Relaxed structures: amorphous Si51Y25Al24 oxynitride with 46% N

A learned potential made each cell by melting and quenching, and DFT then relaxed it at 0 K.

A cell of the glass, with its volume free (Al10N26O31Si20Y10), relaxed in r2SCAN+rVV10:
97
Lattice="10.5212 0 0 0 10.5212 0 0 0 10.5212" pbc="T T T"
Al 6.349 3.45 0.215
N 6.407 5.321 0.265
N 9.169 1.077 0.562
N 0.651 9.394 0.626
O 3.456 9.762 0.551
O 6.399 0.785 0.687
N 2.113 3.014 0.92
Y 4.403 6.155 0.949
Si 3.729 3.185 1.23
Si 10.042 8.228 1.208
N 8.346 8.629 1.159
Si 0.846 4.051 1.254
O 8.822 5.606 1.271
Y 2.34 0.68 1.775
N 7.252 3.296 1.866
Al 8.847 2.253 2.024
Si 7.429 5.047 1.991
N 5.671 8.771 1.973
O 3.904 4.522 2.224
Si 7.155 7.915 2.249
N 4.215 1.999 2.287
O 10.286 3.249 2.271
O 1.271 5.272 2.266
O 3.153 7.573 2.395
N 6.222 6.24 2.615
N 0.05 7.671 2.727
Y 6.018 0.609 2.789
Al 1.669 6.824 3.021
Si 4.3 8.638 3.022
N 3.875 10.189 3.535
O 8.178 4.98 3.633
O 8.393 1.497 3.651
Al 4.137 3.235 3.711
N 7.886 7.831 3.795
O 1.287 0.643 3.96
Si 9.532 8.084 4.029
Y 10.424 4.665 4.07
Si 5.501 6.102 4.265
N 4.775 7.779 4.459
O 5.365 1.768 4.633
N 9.741 9.669 4.63
N 5.018 4.521 4.695
O 1.683 6.05 4.663
Si 3.994 0.785 4.843
Y 7.109 3.246 4.802
Si 8.482 0.298 4.9
N 6.916 10.195 4.854
N 3.041 2.259 5.018
Al 6.611 8.438 5.086
Si 0.818 9.974 5.099
Si 1.41 1.818 5.237
O 0.466 3.076 5.245
Al 8.237 6.037 5.191
N 9.849 6.935 5.309
N 1.729 8.552 5.293
N 6.534 6.484 5.661
Si 0.973 7.065 5.798
Al 3.549 8.569 5.755
O 8.625 4.453 5.929
N 3.984 10.335 6.245
N 0.893 0.597 6.377
N 8.65 1.01 6.466
O 6.386 2.832 6.93
Y 4.289 3.527 6.857
Si 5.691 7.044 7.048
O 4.016 7.255 7.017
O 6.279 8.567 6.975
Y 6.455 0.421 7.051
O 1.309 6.721 7.318
Si 10.043 0.746 7.471
Si 3.446 0.281 7.843
O 3.071 1.877 7.838
Y 8.482 3.457 7.826
O 10.275 2.233 8.186
O 3.038 4.716 8.176
O 5.838 5.95 8.238
Al 2.776 6.444 8.209
O 2.529 9.619 8.447
O 4.881 0.278 8.636
N 9.879 10.073 8.766
N 8.486 5.438 8.971
Y 1.64 3.028 9.14
O 7.413 10.306 9.209
Si 7.018 6.096 9.418
O 7.068 7.758 9.49
O 7.321 2.49 9.56
Al 8.522 8.844 9.622
O 3.001 7.26 9.805
O 1.327 1.059 10.133
Al 2.246 8.95 10.065
Si 10.49 0.212 10.248
Si 7.69 1.042 10.255
N 0.276 4.547 10.277
Si 9.549 5.65 10.274
O 10 7.279 10.289
Y 5.469 9.517 10.261
O 4.616 3.361 10.408

A cell of the glass, with its volume free (Al10N28O32Si22Y10), relaxed in r2SCAN+rVV10:
102
Lattice="10.8296 0 0 0 10.8296 0 0 0 10.8296" pbc="T T T"
N 0.329 3.044 0.238
Si 5.52 5.16 0.264
Si 0.238 1.316 0.38
Si 1.915 3.649 0.402
O 6.849 6.065 0.435
Al 6.566 2.354 0.527
N 2.985 7.095 0.503
N 3.142 2.492 0.567
N 8.331 2.798 0.723
N 10.812 8.492 1.178
Al 3.679 8.713 1.151
O 2.395 9.849 1.328
Al 9.03 7.98 1.613
N 1.855 4.777 1.828
N 4.632 5.167 1.757
Si 3.119 5.996 1.765
N 0.423 0.619 1.882
O 7.523 9.085 1.915
O 9.369 6.073 2.019
Si 0.85 9.787 1.968
Al 4.146 2.913 2.068
Y 9.664 3.767 2.112
N 5.828 2.274 2.162
O 4.98 8.789 2.282
O 7.098 4.749 2.992
O 2.883 6.97 3.077
Si 6.366 8.778 3.115
Al 5.646 5.802 3.204
Y 0.484 6.815 3.237
Si 6.848 3.026 3.256
Si 1.926 4.035 3.451
Al 8.254 6.226 3.453
O 9.243 7.962 3.47
O 0.64 3.016 3.603
N 0.615 9.39 3.629
N 6.693 7.212 3.698
N 8.452 2.703 3.768
N 3.448 3.26 3.755
Y 10.787 0.919 4.066
O 6.206 9.833 4.41
Si 10.06 8.971 4.509
N 1.637 5.202 4.645
O 9.519 5.594 4.556
N 4.739 5.558 4.778
Al 3.059 6.34 4.79
N 6.154 3.064 4.878
Si 4.596 3.844 5.009
N 9.267 10.243 5.151
Si 7.863 3.04 5.376
O 1.718 1.027 5.5
O 10.6 7.727 5.534
O 2.671 7.584 5.934
Si 5.689 10.281 5.915
O 4.346 0.41 5.965
Si 9.594 6.373 5.99
Y 1.688 3.209 6.088
N 8.799 1.921 6.232
Y 6.186 6.917 6.189
O 3.8 3.693 6.43
O 8.052 4.367 6.391
O 8.248 7.122 6.367
Si 8.628 0.197 6.463
O 5.104 8.845 6.577
Si 2.828 0.598 6.651
N 6.946 0.054 6.94
Al 3.482 8.506 7.149
O 10.535 5.845 7.19
O 2.57 9.988 7.418
O 5.791 5.257 7.501
Si 9.756 2.096 7.604
O 0.107 3.187 7.551
Y 0.882 7.708 7.576
N 9.918 0.406 7.731
O 2.6 1.828 7.702
Si 7.187 4.491 7.828
O 6.55 2.971 8.009
Al 6.381 1.233 8.349
Y 4.354 3.552 8.586
N 3.047 7.415 8.621
O 4.723 1.302 8.85
O 9.013 2.633 8.963
N 8.118 5.33 8.968
N 10.809 9.044 9.084
Y 10.264 4.666 9.172
N 6.454 7.812 9.185
Si 10.566 10.657 9.184
Al 4.695 7.553 9.573
N 0.564 6.604 9.8
Si 7.579 6.697 9.841
O 1.115 0.629 9.855
O 2.294 4.712 9.908
O 4.677 5.763 9.861
Si 2.266 6.478 9.897
Y 3.27 0.478 10.131
N 7.029 0.968 10.074
Si 8.56 1.72 10.303
Si 10.504 7.984 10.359
N 9.682 0.498 10.506
O 5.704 3.647 10.539
O 4.529 9.264 10.465
N 8.785 7.726 10.576
Y 6.973 9.51 10.561

A cell of the glass, with its volume free (Al10N27O33Si21Y11), relaxed in r2SCAN+rVV10:
102
Lattice="10.7981 0 0 0 10.7981 0 0 0 10.7981" pbc="T T T"
Y 2.466 0.91 0.003
O 9.78 6.599 0.217
N 5.754 3.562 0.349
N 7.375 8.247 0.41
Si 8.103 6.684 0.454
N 8.941 3.158 0.875
Si 4.199 3.881 0.979
O 3.816 5.476 1.19
Si 2.156 5.905 1.224
O 4.231 0.419 1.267
Al 7.322 4.011 1.328
Si 3.517 9.72 1.439
O 2.062 7.464 1.484
N 7.307 5.794 1.609
Si 7.672 9.279 1.661
O 1.956 10.231 1.677
O 7.141 0.021 1.911
O 9.232 9.741 1.85
Y 0.335 8.641 2.056
Y 0.13 2.785 2.309
O 3.898 3.149 2.392
N 1.394 4.932 2.453
Y 5.465 6.798 2.495
O 4.305 8.821 2.529
Y 5.649 1.446 2.605
O 10.225 6.882 2.804
O 6.459 3.573 3.049
Al 8.644 0.288 3.126
O 7.052 8.533 3.079
O 10.208 1.063 3.388
Al 2.672 4.056 3.455
Si 0.112 5.621 3.477
O 9.941 4.278 3.587
N 3.941 5.297 3.977
O 4.209 0.746 4.094
N 1.871 2.542 4.096
O 0.789 8.958 4.187
N 7.573 1.365 4.262
Al 5.269 4.086 4.399
O 8.887 9.763 4.397
Y 8.276 3.423 4.583
Si 7.529 8.88 4.664
Y 4.288 9.332 4.722
Si 3.137 1.751 4.885
N 5.352 7.197 4.957
N 0.604 6.037 5.065
Si 1.096 7.685 5.229
Y 0.094 10.764 5.199
Si 3.774 6.433 5.268
N 2.774 7.793 5.314
N 8.014 7.369 5.353
N 6.606 4.65 5.568
N 6.485 9.933 5.578
N 4.235 2.959 5.664
Si 7.427 0.599 5.786
Si 6.599 6.407 5.793
N 2.647 0.684 6.143
O 9.696 3.075 6.433
N 10.765 8.22 6.542
Si 9.155 7.51 6.61
N 8.997 0.355 6.675
N 3.541 5.576 6.761
Y 0.269 4.763 6.945
N 6.718 1.668 6.981
Al 6.313 3.468 7.038
Si 3.556 3.889 6.988
O 9.061 5.936 7.241
Y 4.754 0.466 7.444
O 0.407 1.173 7.44
Si 9.656 1.769 7.426
Si 1.983 1.519 7.472
N 6.431 6.438 7.52
N 2.08 3.269 7.7
O 8.456 8.399 7.783
Al 4.75 5.876 8.133
N 4.851 3.918 8.227
O 7.523 3.989 8.237
Si 7.739 5.562 8.22
Si 0.541 8.352 8.206
O 4.778 9.332 8.18
Al 9.001 10.027 8.235
O 2.098 8.578 8.292
O 2.832 0.869 8.702
O 0.226 6.807 8.702
Al 7.305 1.346 8.8
N 9.091 1.85 9.033
Y 6.557 8.339 9.049
O 10.521 9.528 8.97
O 7.463 10.413 9.013
Al 3.563 8.486 9.154
N 10.433 4.285 9.277
O 5.602 1.57 9.359
O 4.497 7.017 9.399
Si 4.951 3.025 9.719
Al 1.645 3.727 9.746
O 7.722 6.215 9.685
Si 0.009 5.809 10.001
Si 9.758 2.948 10.205
N 3.348 3.108 10.457
N 1.568 5.407 10.528
O 0.637 2.388 10.702
O 3.496 9.326 10.662

A cell of the glass, with its volume free (Al10N28O32Si22Y10), relaxed in r2SCAN+rVV10:
102
Lattice="10.6038 0 0 0 10.6038 0 0 0 10.6038" pbc="T T T"
N 0.126 6.597 0.047
N 2.932 6.567 0.131
N 8.014 6.296 0.208
Si 6.459 9.539 0.35
Al 4.014 5.122 0.501
Si 10.578 8.258 0.489
Si 8.958 10.327 0.543
N 3.419 9.438 0.584
O 7.27 3.568 0.739
Y 9.521 2.655 0.962
N 2.67 1.504 1.072
N 7.26 0.206 1.153
Si 2.883 7.953 1.17
O 5.479 5.755 1.327
N 6.394 8.201 1.444
N 9.229 8.746 1.407
Si 8.011 7.484 1.451
O 1.253 8.351 1.527
O 9.954 0.564 1.667
Si 3.407 0.106 1.793
O 3.162 4.266 1.844
Al 2.042 2.797 2.256
O 0.41 3.514 2.295
Si 5.341 7.112 2.333
Al 6.803 3.657 2.506
N 4.887 0.353 2.61
Y 10.373 5.664 2.641
N 3.712 7.533 2.571
Si 6.584 0.566 2.709
O 8.533 6.971 2.919
O 7.178 2.055 2.972
O 2.345 10.374 3.065
O 8.125 4.537 3.249
Y 0.179 9.764 3.24
O 5.36 4.025 3.444
Si 3.737 4.142 3.408
O 5.977 6.857 3.799
N 2.781 2.862 3.949
O 1.07 6.825 3.86
O 7.233 10.318 3.936
Al 2.789 7.07 4.116
O 3.576 5.462 4.363
Y 7.565 8.282 4.612
Y 3.93 0.04 4.692
O 10.031 4.875 4.75
Si 8.377 4.788 4.859
O 10.358 0.617 5.073
N 9.796 8.633 5.133
O 3.047 8.549 5.196
O 4.848 1.92 5.465
Y 5.582 5.243 5.511
Y 0.035 2.801 5.554
Al 3.288 2.791 5.787
N 7.66 3.536 5.753
N 7.926 6.2 5.766
Y 10.593 6.714 6.008
O 5.764 9.76 6.045
Si 10.009 9.965 6.142
O 2.511 1.237 6.287
Y 6.704 1.329 6.274
O 1.728 3.879 6.252
O 4.9 7.193 6.336
N 2.255 6.548 6.562
Si 3.318 7.811 6.661
N 4.011 4.183 7.09
Si 5.553 8.559 7.131
Si 2.452 5 7.218
N 0.855 9.823 7.158
O 9.735 4.165 7.293
N 8.783 10.268 7.306
Si 8.097 3.789 7.446
Si 1.52 0.791 7.472
Si 7.775 6.481 7.491
N 0.268 1.908 7.734
N 6.994 7.983 7.704
N 4.021 8.804 7.896
N 7.862 2.283 8.11
O 5.26 1.987 8.192
Al 9.251 1.152 8.298
N 7.228 5.053 8.268
N 9.285 6.961 8.268
Al 8.513 8.79 8.445
Si 4.381 3.317 8.551
Al 0.274 3.635 8.715
N 1.561 5.054 8.697
Si 1.02 9.419 8.81
O 1.658 7.937 8.953
N 2.173 0.225 9.066
O 2.956 2.662 9.087
Al 3.805 9.782 9.426
Si 1.616 6.428 9.69
O 9.625 4.376 9.842
Si 9.341 6.014 9.772
O 5.475 10.282 9.847
Y 6.575 1.836 9.935
N 5.017 4.157 9.895
N 10.335 9.439 9.881
O 7.804 9.294 9.988
O 8.898 1.053 10.053
Si 2.12 1.706 10.107
O 0.721 2.548 10.214
Al 6.69 5.019 10.27

A cell of the glass, with its volume free (Al10N26O31Si20Y10), relaxed in r2SCAN+rVV10:
97
Lattice="10.6305 0 0 0 10.6305 0 0 0 10.6305" pbc="T T T"
N 10.203 8.758 0.048
Si 1.03 4.259 0.284
N 2.503 3.405 0.487
N 8.263 5.651 0.464
O 4.503 9.246 0.513
Si 5.809 2.046 0.929
N 6.492 3.597 1.041
O 2.872 6.605 1.129
O 6.903 0.811 1.162
Y 6.388 8.509 1.194
N 9.467 1.9 1.361
O 5.93 6.199 1.534
Si 7.144 5.016 1.589
Al 9.542 5.822 1.721
Y 3.198 10.549 1.744
N 4.391 1.797 1.767
N 0.34 4.738 1.767
Si 10.049 8.847 1.769
Si 3.25 3.037 1.928
Si 8.335 0.842 2.001
Al 4.261 5.956 1.98
N 8.59 9.731 2.301
O 10.094 7.344 2.402
O 0.845 9.515 2.379
O 3.702 4.436 2.634
N 8.238 4.996 2.929
O 2.18 2.316 3.071
Y 9.801 3.259 3.2
Y 1.73 6.171 3.227
O 7.431 7.69 3.281
N 5.886 9.75 3.285
O 4.026 6.92 3.392
O 8.198 1.471 3.499
Si 7.462 9.272 3.679
N 3.038 9.865 3.814
Si 1.454 9.312 4.005
Al 7.704 6.23 4.143
O 1.262 4.369 4.443
Si 4.624 9.781 4.422
Si 2.155 3.027 4.55
N 1.296 7.805 4.738
Al 4.814 6.77 4.907
O 0.33 10.192 4.867
O 6.261 5.816 5.079
N 3.711 3.245 5.24
O 7.955 9.482 5.237
O 9.094 3.271 5.428
O 4.762 8.47 5.519
N 4.806 0.449 5.566
Y 7.956 1.227 5.587
O 1.177 2.176 5.592
O 8.727 6.363 5.562
O 6.405 2.786 5.822
O 3.453 6.003 5.801
Si 4.902 2.163 5.868
Y 10.002 8.036 5.975
Al 0.861 0.509 6.238
Si 3.492 4.5 6.403
Y 7.702 4.631 6.527
Al 10.424 2.994 6.584
Y 2.646 7.904 6.778
N 9.901 1.208 6.942
N 2.292 10.287 7.018
Si 3.855 0.243 7.079
O 4.877 4.54 7.336
O 0.815 6.848 7.308
O 2.328 4.085 7.41
N 4.452 1.842 7.53
O 10.147 4.449 7.531
Y 6.675 8.903 7.513
O 5.301 7.173 7.72
N 7.292 0.559 7.91
N 9.261 9.267 7.929
Si 9.046 0.352 8.167
Si 0.153 5.75 8.351
Si 5.282 5.741 8.406
N 4.807 10.134 8.392
Si 5.749 1.04 8.524
N 6.834 5.163 8.833
N 9.352 6.641 8.772
Y 3.434 3.304 9.137
O 2.855 7.941 9.063
Si 9.169 8.296 9.337
O 8.397 2.836 9.462
N 9.887 0.69 9.591
O 4.15 5.514 9.562
Si 7.903 6.298 9.611
Al 3.612 9.405 9.632
N 1.2 5.492 9.685
N 7.448 8.01 9.715
N 5.608 2.152 9.807
Al 6.92 3.56 9.869
O 0.216 3.157 10.026
Al 2.67 6.494 10.041
Al 0.532 10.175 10.043
Si 9.61 2.18 10.329
O 2.228 10.392 10.281

A cell of the glass, with its volume free (Al9N28O32Si22Y11), relaxed in r2SCAN+rVV10:
102
Lattice="10.7568 0 0 0 10.7568 0 0 0 10.7568" pbc="T T T"
Si 6.283 8.054 0.174
O 9.17 6.314 0.325
N 3.81 5.391 0.402
O 1.607 2.868 0.472
O 6.597 6.515 0.674
N 6.714 1.68 0.853
Si 8.446 1.744 0.886
O 4.252 0.152 0.988
O 0.525 0.751 1.071
Si 5.831 3.12 1.092
N 8.877 3.432 1.186
O 2.479 7.496 1.165
Al 3.25 9.258 1.161
Al 7.894 5.417 1.269
N 5.07 8.48 1.388
N 10.218 8.93 1.418
Si 8.567 9.418 1.391
Y 0.178 6.805 1.733
Si 5.505 0.828 1.771
Y 2.579 1.444 1.797
N 8.634 0.347 1.874
O 6.384 4.364 1.976
Si 0.494 10.15 2.041
O 4.718 2.345 2.065
Y 4.746 6.223 2.245
N 2.131 9.914 2.549
N 7.565 8.453 2.574
Al 9.502 3.875 2.845
Si 5.886 8.983 2.802
N 8.776 5.659 2.952
N 5.895 10.682 3.153
O 0.395 3.966 3.32
O 10.68 0.062 3.557
Al 8.989 0.595 3.637
Si 7.948 7.068 3.601
O 0.644 7.268 3.775
O 2.066 1.943 3.853
O 3.304 6.077 3.903
O 6.459 6.315 3.904
O 8.848 2.459 4.041
O 4.955 8.325 3.986
Y 2.508 8.312 4.242
Si 1.193 3.207 4.521
Y 6.953 4.229 4.452
Al 1.167 0.607 4.748
Si 6.44 0.188 4.824
N 4.725 3.907 4.787
O 6.205 1.809 5.001
N 8.078 10.446 4.963
Si 3.431 4.981 5.118
N 8.385 7.611 5.126
Y 10.566 6.351 5.539
N 0.276 2.142 5.575
N 1.939 4.271 5.561
N 1.846 10.027 5.694
Si 4.944 2.582 5.825
Si 9.414 2.675 5.763
N 9.043 4.345 5.824
Y 6.008 7.661 5.887
O 5.519 10.149 5.908
Si 8.602 9.097 5.967
O 10.202 8.898 6.353
N 1.664 7.411 6.495
N 3.789 1.654 6.552
N 3.991 5.739 6.551
O 6.9 5.659 6.592
Si 1.05 9.011 6.713
O 8.626 1.839 6.87
O 5.881 3.229 7.086
O 4.241 8.106 7.142
Si 8.401 5.169 7.201
Al 4.595 0.201 7.284
Al 5.44 4.926 7.306
Si 3.031 6.898 7.34
Y 2.001 2.631 7.416
N 7.859 8.949 7.51
N 9.538 6.253 7.836
O 6.08 0.37 8.376
O 0.818 9.296 8.367
Y 7.353 2.133 8.533
O 8.045 4.191 8.482
N 3.486 10.096 8.462
Si 4.1 8.538 8.763
O 5.395 5.458 8.909
Y 9.492 8.173 8.894
Al 6.848 9.61 8.881
N 3.052 3.898 9.01
O 1.317 0.965 9.067
N 2.982 7.241 9.078
O 0.463 3.3 9.177
Si 1.981 10.238 9.156
N 5.59 8.4 9.436
Y 9.759 4.843 9.704
Si 4.396 4.591 9.806
O 9.188 1.546 10.139
Si 1.749 4.027 10.074
Al 0.299 1.752 10.325
O 5.426 3.398 10.323
N 1.135 5.574 10.519
Si 2.606 6.476 10.61
N 7.719 9.094 10.625
O 2.128 9.684 10.632
